Relaxed structures from a DFT study of Cl at the Σ5 (310)[001] symmetric tilt grain boundary in fcc Ir

They can include metastable forms and reference structures, such as a clean host or a free molecule. Learned potentials proposed many of the starting structures, and made any amorphous part.

A slab (ClIr175), relaxed in r2SCAN with the first 24 atoms held:
176
Lattice="7.69 6.0794 0 -7.69 6.0794 0 0 0 39.18" pbc="T T F"
Ir -0.961 1.838 17.777
Ir -4.806 7.916 17.777
Ir -0.96 7.917 17.777
Ir 2.884 7.917 17.777
Ir -2.883 3.642 18.5
Ir 0.962 3.641 18.5
Ir -2.883 9.721 18.5
Ir 0.962 9.721 18.5
Ir -4.806 5.579 18.999
Ir -0.961 5.579 18.999
Ir 2.884 5.579 18.999
Ir 6.73 5.579 18.999
Ir -0.961 2.539 20.18
Ir 2.884 2.539 20.18
Ir -0.96 8.618 20.18
Ir 2.884 8.618 20.18
Ir -6.728 6.681 20.678
Ir -2.883 6.681 20.678
Ir 0.962 6.681 20.678
Ir 4.807 6.681 20.678
Ir -4.806 4.878 21.401
Ir -0.961 4.878 21.401
Ir 2.884 4.877 21.401
Ir -0.96 10.957 21.401
Cl -0.964 10.202 4.956
Ir -2.885 3.671 6.489
Ir 0.956 3.671 6.488
Ir -2.888 9.724 6.47
Ir 0.961 9.723 6.468
Ir -4.803 5.45 7.032
Ir -0.964 5.443 7.03
Ir 2.875 5.449 7.032
Ir 6.725 5.511 7.024
Ir 0.982 1.232 7.561
Ir -2.883 7.276 7.563
Ir 0.955 7.276 7.565
Ir 4.781 7.312 7.561
Ir -0.963 3.03 8.092
Ir 2.908 3.03 8.057
Ir -0.963 9.105 8.133
Ir 2.853 9.109 8.057
Ir -2.883 4.893 8.761
Ir 0.958 4.893 8.761
Ir 4.798 4.898 8.758
Ir 0.965 10.978 8.757
Ir 6.728 6.714 9.315
Ir -4.808 6.74 9.358
Ir -0.962 6.729 9.36
Ir 2.884 6.74 9.358
Ir -2.873 2.436 9.972
Ir 0.949 2.436 9.972
Ir -2.884 8.517 9.959
Ir 0.96 8.517 9.96
Ir -4.806 4.257 10.556
Ir -0.962 4.263 10.562
Ir 2.882 4.257 10.556
Ir -0.963 10.342 10.566
Ir -6.734 6.091 11.164
Ir -2.888 6.092 11.168
Ir 0.963 6.092 11.169
Ir 4.809 6.092 11.164
Ir -0.962 1.832 11.808
Ir -4.811 7.913 11.795
Ir -0.963 7.912 11.797
Ir 2.885 7.912 11.795
Ir -2.886 3.656 12.39
Ir 0.962 3.656 12.391
Ir -2.884 9.732 12.394
Ir 0.96 9.732 12.394
Ir -4.809 5.466 12.98
Ir -0.962 5.463 12.986
Ir 2.886 5.466 12.98
Ir 6.729 5.463 12.982
Ir 0.956 1.228 13.612
Ir -2.885 7.307 13.616
Ir 0.961 7.308 13.616
Ir 4.81 7.308 13.612
Ir -0.962 3.048 14.241
Ir 2.883 3.043 14.229
Ir -0.962 9.122 14.231
Ir 2.883 9.123 14.228
Ir -2.887 4.873 14.826
Ir 0.963 4.873 14.826
Ir 4.805 4.871 14.826
Ir 0.96 10.951 14.825
Ir -4.808 6.686 15.396
Ir -0.961 6.685 15.398
Ir 2.885 6.685 15.397
Ir 6.729 6.685 15.399
Ir -2.885 2.422 16.051
Ir 0.962 2.422 16.052
Ir -2.885 8.502 16.051
Ir 0.962 8.501 16.051
Ir -4.806 4.274 16.671
Ir -0.96 4.272 16.671
Ir 2.885 4.274 16.672
Ir -0.961 10.351 16.674
Ir -6.728 6.066 17.274
Ir -2.884 6.066 17.276
Ir 0.962 6.066 17.276
Ir 4.806 6.066 17.274
Ir -2.883 3.025 21.903
Ir 0.961 3.026 21.904
Ir -2.883 9.107 21.903
Ir 0.961 9.107 21.903
Ir -0.96 1.23 22.513
Ir -4.806 7.314 22.506
Ir -0.96 7.313 22.506
Ir 2.884 7.314 22.506
Ir -6.726 5.461 23.128
Ir -2.883 5.464 23.125
Ir 0.96 5.463 23.125
Ir 4.803 5.46 23.129
Ir -0.962 3.644 23.779
Ir 2.884 3.645 23.78
Ir -0.962 9.728 23.781
Ir 2.883 9.725 23.781
Ir 0.961 1.831 24.35
Ir 4.804 7.91 24.349
Ir -2.883 7.913 24.352
Ir 0.959 7.913 24.352
Ir -4.803 6.083 24.944
Ir -0.962 6.084 24.948
Ir 2.879 6.083 24.945
Ir 6.728 6.081 24.964
Ir -2.883 4.269 25.559
Ir 0.959 4.27 25.559
Ir 4.804 4.27 25.564
Ir 0.962 10.35 25.563
Ir -0.962 2.425 26.185
Ir 2.888 2.427 26.19
Ir -0.962 8.502 26.202
Ir 2.879 8.507 26.191
Ir -6.717 6.7 26.797
Ir -2.88 6.696 26.786
Ir 0.956 6.696 26.786
Ir 4.793 6.699 26.796
Ir -4.805 4.87 27.379
Ir -0.963 4.874 27.381
Ir 2.88 4.869 27.379
Ir -0.961 10.947 27.377
Ir -2.887 3.058 28.005
Ir 0.962 3.057 28.004
Ir -2.878 9.129 28.017
Ir 0.952 9.128 28.018
Ir -0.963 1.224 28.608
Ir -4.803 7.304 28.602
Ir -0.963 7.308 28.649
Ir 2.879 7.305 28.602
Ir -6.728 5.474 29.204
Ir -2.878 5.487 29.22
Ir 0.954 5.487 29.22
Ir 4.802 5.474 29.207
Ir -0.962 3.691 29.815
Ir 2.877 3.689 29.804
Ir 2.888 9.769 29.804
Ir -0.963 9.744 29.866
Ir 0.944 1.848 30.394
Ir 4.821 7.929 30.392
Ir -2.849 7.946 30.469
Ir 0.923 7.947 30.469
Ir 6.725 6.025 31.102
Ir -4.817 6.067 31.071
Ir -0.962 6.086 31.096
Ir 2.887 6.07 31.069
Ir -2.879 4.23 31.616
Ir 0.952 4.23 31.615
Ir 4.746 4.279 31.578
Ir 1.016 10.359 31.578
Ir -0.965 2.394 32.135
Ir 2.884 2.399 32.124
Ir 2.878 8.48 32.123
Ir -2.93 6.64 32.648
Ir 1.004 6.641 32.65
Ir -6.721 6.728 32.684
Ir 4.791 6.729 32.684

A slab (ClIr175), relaxed in r2SCAN with the first 24 atoms held:
176
Lattice="7.69 6.0794 0 -7.69 6.0794 0 0 0 39.18" pbc="T T F"
Ir -0.961 1.838 17.777
Ir -4.806 7.916 17.777
Ir -0.96 7.917 17.777
Ir 2.884 7.917 17.777
Ir -2.883 3.642 18.5
Ir 0.962 3.641 18.5
Ir -2.883 9.721 18.5
Ir 0.962 9.721 18.5
Ir -4.806 5.579 18.999
Ir -0.961 5.579 18.999
Ir 2.884 5.579 18.999
Ir 6.73 5.579 18.999
Ir -0.961 2.539 20.18
Ir 2.884 2.539 20.18
Ir -0.96 8.618 20.18
Ir 2.884 8.618 20.18
Ir -6.728 6.681 20.678
Ir -2.883 6.681 20.678
Ir 0.962 6.681 20.678
Ir 4.807 6.681 20.678
Ir -4.806 4.878 21.401
Ir -0.961 4.878 21.401
Ir 2.884 4.877 21.401
Ir -0.96 10.957 21.401
Ir -2.888 3.672 6.49
Ir 0.957 3.672 6.49
Ir -2.888 9.752 6.49
Ir 0.957 9.752 6.49
Ir -4.81 5.445 7.03
Ir -0.965 5.445 7.03
Ir 2.88 5.445 7.029
Ir 6.725 5.445 7.03
Ir 0.959 1.214 7.559
Ir -2.886 7.293 7.559
Ir 0.959 7.293 7.559
Ir 4.804 7.293 7.559
Ir -0.965 3.026 8.088
Ir 2.88 3.026 8.088
Ir -0.965 9.106 8.088
Ir 2.88 9.106 8.088
Ir -2.885 4.9 8.759
Ir 0.96 4.9 8.759
Ir 4.805 4.9 8.759
Ir 0.96 10.979 8.759
Ir -4.807 6.736 9.355
Ir -0.962 6.736 9.355
Ir 2.883 6.736 9.355
Ir 6.728 6.736 9.355
Ir -2.885 2.44 9.96
Ir 0.96 2.44 9.96
Ir -2.885 8.519 9.961
Ir 0.96 8.519 9.96
Ir -4.807 4.262 10.563
Ir -0.962 4.262 10.563
Ir 2.883 4.262 10.563
Ir -0.962 10.342 10.563
Ir -6.73 6.092 11.166
Ir -2.885 6.092 11.166
Ir 0.96 6.092 11.166
Ir 4.805 6.092 11.166
Ir -0.963 1.833 11.796
Ir -4.808 7.913 11.796
Ir -0.963 7.913 11.796
Ir 2.882 7.913 11.796
Ir -2.885 3.655 12.393
Ir 0.96 3.655 12.393
Ir -2.885 9.735 12.393
Ir 0.96 9.735 12.393
Ir -4.806 5.466 12.983
Ir -0.961 5.466 12.983
Ir 2.884 5.466 12.983
Ir 6.728 5.466 12.983
Ir 0.96 1.23 13.616
Ir -2.885 7.309 13.616
Ir 0.96 7.309 13.616
Ir 4.805 7.309 13.616
Ir -0.962 3.044 14.23
Ir 2.883 3.044 14.23
Ir -0.962 9.124 14.23
Ir 2.883 9.124 14.23
Ir -2.885 4.872 14.826
Ir 0.96 4.872 14.826
Ir 4.805 4.872 14.827
Ir 0.96 10.952 14.826
Ir -4.806 6.686 15.397
Ir -0.961 6.686 15.397
Ir 2.884 6.686 15.398
Ir 6.729 6.686 15.398
Ir -2.884 2.422 16.051
Ir 0.961 2.422 16.051
Ir -2.884 8.502 16.051
Ir 0.961 8.502 16.051
Ir -4.806 4.273 16.672
Ir -0.96 4.273 16.672
Ir 2.884 4.273 16.672
Ir -0.96 10.353 16.672
Ir -6.728 6.066 17.274
Ir -2.884 6.066 17.275
Ir 0.961 6.066 17.274
Ir 4.807 6.067 17.275
Ir -2.883 3.024 21.902
Ir 0.961 3.027 21.905
Ir -2.884 9.106 21.907
Ir 0.961 9.106 21.905
Ir -0.963 1.232 22.507
Ir -4.806 7.313 22.505
Ir -0.961 7.313 22.505
Ir 2.886 7.311 22.507
Ir -6.731 5.462 23.128
Ir -2.884 5.462 23.125
Ir 0.962 5.461 23.128
Ir 4.805 5.457 23.135
Ir -0.961 3.647 23.779
Ir 2.881 3.645 23.782
Ir -0.96 9.725 23.781
Ir 2.882 9.726 23.78
Ir 4.804 7.913 24.347
Ir 0.959 1.831 24.352
Ir -2.886 7.912 24.35
Ir 0.96 7.911 24.352
Ir -4.808 6.085 24.945
Ir -0.962 6.084 24.946
Ir 2.889 6.08 24.953
Ir 6.721 6.081 24.952
Ir -2.886 4.27 25.558
Ir 0.959 4.268 25.562
Ir 4.804 4.259 25.585
Ir 0.96 10.346 25.563
Ir -0.964 2.427 26.192
Ir 2.881 2.423 26.198
Ir -0.962 8.504 26.197
Ir 2.884 8.506 26.191
Ir -6.732 6.698 26.78
Ir -2.886 6.696 26.782
Ir 0.958 6.698 26.781
Ir 4.803 6.691 26.786
Ir -4.81 4.873 27.379
Ir -0.964 4.874 27.381
Ir 2.865 4.873 27.4
Ir -0.947 10.953 27.399
Ir 0.959 3.043 28.015
Ir -2.886 3.057 28.004
Ir -2.885 9.136 27.998
Ir 0.958 9.124 28.015
Ir -0.964 1.222 28.602
Ir -4.801 7.301 28.621
Ir -0.972 7.3 28.622
Ir 2.882 7.301 28.603
Ir -6.725 5.484 29.209
Ir -2.887 5.488 29.236
Ir 0.954 5.484 29.209
Ir 4.802 5.481 29.229
Ir -0.96 3.694 29.815
Ir 2.878 3.683 29.829
Ir -0.96 9.764 29.83
Ir 2.877 9.774 29.816
Ir 0.991 1.871 30.445
Ir -2.887 7.914 30.414
Ir 4.803 7.931 30.397
Ir 0.925 7.951 30.445
Ir -4.782 6.071 31.079
Ir -0.995 6.07 31.081
Ir 2.866 6.074 31.079
Ir 6.738 6.074 31.077
Ir -2.888 4.217 31.555
Ir 0.935 4.256 31.621
Ir 4.803 4.296 31.572
Ir 0.979 10.336 31.621
Ir -0.962 2.405 32.138
Ir 2.875 8.485 32.137
Ir 2.921 2.403 32.175
Ir -1.005 8.484 32.178
Ir -6.713 6.678 32.674
Ir 0.934 6.678 32.674
Ir 4.802 6.741 32.681
Cl -2.886 8.253 33.727
